Relaxed surfaces of HfBiNi (F-43m)

Miller indices refer to the conventional cell with roughly a = 6.2 Å. A slab's termination, or an adsorbate's site, needn't be the most stable one. Unless it was free, the lattice is the bulk crystal's, which may come from another functional.

A (111) slab (4 Bi, 4 Hf and 4 Ni atoms), relaxed in r2SCAN with the first 6 atoms held:
12
Lattice="4.3944 0 0 -2.1972 3.8057 0 0 0 27.5581" pbc="T T F"
Bi 2.197 1.269 11.088
Ni 0 0 11.985
Hf 0 2.537 12.882
Bi 0 0 14.676
Ni 0 2.537 15.573
Hf 2.197 1.269 16.47
Bi 0 2.537 7.36
Ni 2.197 1.269 8.488
Hf 0 0 9.188
Bi 0 2.537 18.243
Ni 2.197 1.269 19.202
Hf 0 0 19.889

A (311) slab (16 Bi, 16 Hf and 16 Ni atoms), relaxed in r2SCAN with the first 20 atoms held:
48
Lattice="7.6114 0 0 2.5371 8.4147 0 0 0 29.5218" pbc="T T F"
Bi 6.343 0.382 11.716
Bi 7.611 4.59 11.716
Hf 1.269 1.912 12.653
Hf 2.537 6.12 12.653
Ni 6.343 2.677 13.121
Ni 7.611 6.885 13.121
Bi 3.806 3.442 13.59
Bi 5.074 7.65 13.59
Hf 5.074 0.765 14.527
Hf 6.343 4.972 14.527
Ni 2.537 1.53 14.995
Ni 3.806 5.737 14.995
Bi 7.611 2.295 15.464
Bi 8.88 6.502 15.464
Hf 2.537 3.825 16.4
Hf 3.806 8.032 16.4
Ni 6.343 0.382 16.869
Ni 7.611 4.59 16.869
Bi 3.806 1.147 17.337
Bi 5.074 5.355 17.337
Ni 0.875 2.031 7.79
Bi 6.009 2.778 7.778
Ni 2.143 6.239 7.794
Bi 7.278 6.984 7.781
Hf 7.392 0.068 8.955
Hf 8.659 4.272 8.955
Ni 5.035 0.777 9.51
Ni 6.304 4.983 9.51
Bi 2.528 1.532 9.677
Bi 3.797 5.74 9.68
Hf 5.039 3.07 10.749
Hf 6.307 7.278 10.75
Ni 2.511 3.832 11.244
Ni 3.779 8.041 11.245
Hf 7.619 6.927 18.351
Ni 3.697 3.466 18.586
Ni 5.168 7.606 18.702
Hf 6.061 2.716 19.032
Bi 1.307 4.235 19.204
Bi 2.726 8.281 19.294
Hf 3.028 1.684 20.28
Hf 4.242 5.224 20.268
Ni 8.738 6.541 20.511
Ni 7.964 2.18 20.63
Bi 6.285 7.265 21.257
Hf 6.013 0.888 21.451
Hf 7.044 4.283 21.504
Bi 4.432 3.227 22.486

A (311) slab (22 Bi, 22 Hf and 22 Ni atoms), relaxed in r2SCAN with the first 22 atoms held:
66
Lattice="7.6114 0 0 2.5371 8.4147 0 0 0 35.1432" pbc="T T F"
Hf 5.074 0.765 14.527
Hf 6.343 4.972 14.527
Ni 2.537 1.53 14.995
Ni 3.806 5.737 14.995
Bi 7.611 2.295 15.464
Bi 8.88 6.502 15.464
Hf 2.537 3.825 16.4
Hf 3.806 8.032 16.4
Ni 6.343 0.382 16.869
Ni 7.611 4.59 16.869
Bi 3.806 1.147 17.337
Bi 5.074 5.355 17.337
Hf 6.343 2.677 18.274
Hf 7.611 6.885 18.274
Ni 3.806 3.442 18.743
Ni 5.074 7.65 18.743
Bi 0 0 19.211
Bi 1.269 4.207 19.211
Hf 2.537 1.53 20.148
Hf 3.806 5.737 20.148
Ni 7.611 2.295 20.616
Ni 8.88 6.502 20.616
Ni 0.841 2.041 7.798
Bi 5.986 2.785 7.794
Ni 2.108 6.248 7.799
Bi 7.255 6.992 7.794
Hf 7.366 0.074 8.982
Hf 8.634 4.28 8.981
Ni 5.02 0.781 9.536
Ni 6.289 4.988 9.535
Bi 2.518 1.535 9.647
Bi 3.787 5.743 9.647
Hf 5.024 3.075 10.753
Hf 6.292 7.282 10.752
Ni 2.492 3.839 11.227
Ni 3.76 8.045 11.23
Bi 6.31 0.392 11.77
Bi 7.579 4.6 11.769
Hf 1.295 1.905 12.595
Hf 2.563 6.111 12.596
Ni 6.347 2.677 13.142
Ni 7.614 6.883 13.142
Bi 3.804 3.443 13.576
Bi 5.072 7.65 13.575
Bi 5.064 3.098 21.088
Bi 6.271 7.264 21.219
Hf 6.28 0.401 21.92
Hf 7.618 4.572 22.052
Ni 3.836 1.211 22.411
Ni 5.104 5.296 22.512
Bi 1.32 1.846 22.942
Bi 2.58 6.114 22.942
Hf 3.818 3.473 23.989
Ni 7.467 0.017 24.15
Ni 1.361 4.138 24.304
Hf 4.732 7.662 24.745
Bi 5.084 0.753 24.778
Bi 6.537 4.808 24.938
Hf 8.001 1.796 25.843
Hf 9.351 6.626 25.863
Ni 4.947 3.045 26.142
Ni 6.696 7.125 26.259
Bi 2.473 3.799 26.866
Hf 3.262 0.836 27.118
Hf 4.752 5.811 27.097
Bi 3.171 8.179 28.02

A (210) slab (20 Bi, 20 Hf and 20 Ni atoms), relaxed in r2SCAN with the first 20 atoms held:
60
Lattice="7.6114 0 0 -2.5371 11.3463 0 0 0 28.8964" pbc="T T F"
Ni 0 1.702 12.364
Ni 2.537 7.375 12.364
Hf 5.074 1.135 13.059
Bi 6.343 3.971 13.059
Hf 0 6.808 13.059
Bi 1.269 9.644 13.059
Ni 3.806 3.404 13.753
Ni -1.269 9.077 13.753
Bi 0 0 14.448
Hf 1.269 2.837 14.448
Bi 2.537 5.673 14.448
Hf 3.806 8.51 14.448
Ni 0 5.106 15.143
Ni 2.537 10.779 15.143
Bi 3.806 1.702 15.838
Hf 5.074 4.539 15.838
Bi -1.269 7.375 15.838
Hf 0 10.212 15.838
Ni 1.269 1.135 16.533
Ni 3.806 6.808 16.533
Bi 0.665 10.162 7.196
Bi 1.32 2.898 7.405
Hf 0.626 0.014 8.133
Ni 1.274 7.895 8.222
Ni 6.5 2.284 8.391
Bi 5.083 4.638 8.749
Hf 3.325 1.257 8.986
Hf -1.007 7.936 9.181
Ni 4.734 9.556 9.576
Ni 2.574 3.851 9.697
Hf 2.032 9.208 10.105
Hf 0.009 3.342 10.187
Bi 1.351 6.15 10.181
Bi 6.248 0.56 10.306
Ni -1.228 5.699 11.013
Hf -1.045 10.602 10.995
Ni 3.858 0.072 11.153
Hf 3.863 5.07 11.57
Bi 2.496 2.243 11.734
Bi 4.991 7.961 11.69
Bi -0.05 3.224 17.184
Bi 2.558 9.035 17.161
Hf 1.182 6.167 17.338
Ni 4.888 3.046 17.829
Ni 0.026 8.515 17.842
Hf 5.76 0.652 18.105
Ni 6.319 5.272 18.42
Bi -1.394 10.684 18.494
Hf 5.156 7.697 18.679
Hf 2.596 2.163 18.765
Bi 3.614 5.17 18.943
Ni 1.049 4.391 19.257
Ni 3.855 9.828 19.3
Hf 1.41 10.018 19.755
Hf 6.194 3.146 19.974
Bi 0.075 6.944 20.141
Ni 2.119 0.568 20.555
Hf 7.083 0.316 20.824
Bi 4.405 1.25 21.43
Bi 1.055 2.835 21.565

A (210) slab (28 Bi, 28 Hf and 28 Ni atoms), relaxed in r2SCAN with the first 20 atoms held:
84
Lattice="7.6114 0 0 -2.5371 11.3463 0 0 0 34.4549" pbc="T T F"
Ni 0 5.106 15.143
Ni 2.537 10.779 15.143
Bi 3.806 1.702 15.838
Hf 5.074 4.539 15.838
Bi -1.269 7.375 15.838
Hf 0 10.212 15.838
Ni 1.269 1.135 16.533
Ni 3.806 6.808 16.533
Hf 6.343 0.567 17.227
Bi 0 3.404 17.227
Hf 1.269 6.24 17.227
Bi 2.537 9.077 17.227
Ni 5.074 2.837 17.922
Ni 0 8.51 17.922
Hf 2.537 2.269 18.617
Bi 3.806 5.106 18.617
Hf 5.074 7.942 18.617
Bi -1.269 10.779 18.617
Ni 1.269 4.539 19.312
Ni 3.806 10.212 19.312
Bi 0.671 10.207 7.291
Bi 1.305 2.906 7.439
Hf 0.61 0.036 8.136
Ni 1.356 7.926 8.225
Ni 6.468 2.242 8.438
Bi 5.033 4.57 8.729
Hf 3.382 1.322 9.042
Hf -0.965 7.991 9.155
Ni 4.731 9.566 9.558
Ni 2.556 3.835 9.731
Bi 1.357 6.148 10.118
Hf 2.032 9.237 10.147
Hf -0.011 3.346 10.2
Bi 6.297 0.549 10.397
Ni -1.254 5.739 10.925
Hf -0.951 10.567 10.889
Ni 3.909 0.138 11.231
Hf 3.85 5.07 11.569
Bi 4.924 7.994 11.649
Bi 2.489 2.245 11.796
Ni 2.461 7.367 12.342
Ni -0.036 1.792 12.464
Hf -0.032 6.904 12.898
Bi 6.374 4.065 13.025
Bi 1.233 9.684 13.091
Hf 5.138 1.23 13.18
Ni 3.826 3.464 13.775
Ni -1.299 9.041 13.779
Bi 2.507 5.694 14.395
Bi -2.476 11.315 14.353
Hf 1.251 2.858 14.505
Hf 3.794 8.499 14.459
Bi 5.059 1.135 20.03
Hf 6.362 3.955 19.973
Hf 1.288 9.639 19.983
Bi -0.012 6.812 20.097
Ni 5.091 6.236 20.631
Ni 2.549 0.558 20.69
Hf 0.016 0.117 21.426
Bi 1.313 2.877 21.404
Hf 2.642 5.723 21.431
Bi 3.887 8.552 21.414
Ni 1.41 7.921 21.995
Ni 6.344 2.248 22.067
Bi 5.161 4.502 22.71
Bi -0.005 9.996 22.724
Hf 3.736 1.621 22.891
Ni 2.623 3.999 23.407
Ni 4.94 9.905 23.393
Hf 5.757 7.488 23.715
Ni 1.304 0.742 23.94
Bi 1.175 6.165 24.04
Hf 0.129 3.155 24.224
Hf 2.656 8.975 24.316
Bi 6.182 0.65 24.516
Ni -1.171 5.3 24.845
Ni 1.094 11.188 24.798
Hf 3.983 5.501 25.297
Hf -1.356 9.981 25.527
Bi 2.648 2.404 25.692
Ni 2.153 7.385 26.108
Hf -0.486 7.131 26.384
Bi 4.447 8.083 26.963
Bi 1.103 9.653 27.121

A (110) slab (7 Bi, 7 Hf and 7 Ni atoms), relaxed in r2SCAN:
21
Lattice="4.3944 0 0 0 6.2146 0 0 0 28.1832" pbc="T T F"
Bi 0 3.168 7.258
Hf 0 0.068 7.613
Ni 2.197 1.51 7.662
Hf 2.197 3.088 9.625
Ni 0 4.646 9.695
Bi 2.197 6.185 9.738
Hf 0 0.005 11.908
Ni 2.197 1.558 11.907
Bi 0 3.099 11.862
Hf 2.197 3.1 14.092
Ni 0 4.633 14.092
Bi 2.197 6.203 14.092
Hf 0 0.005 16.276
Ni 2.197 1.558 16.276
Bi 0 3.099 16.321
Bi 2.197 6.185 18.445
Ni 0 4.646 18.489
Hf 2.197 3.088 18.559
Ni 2.197 1.51 20.521
Hf 0 0.068 20.57
Bi 0 3.168 20.925
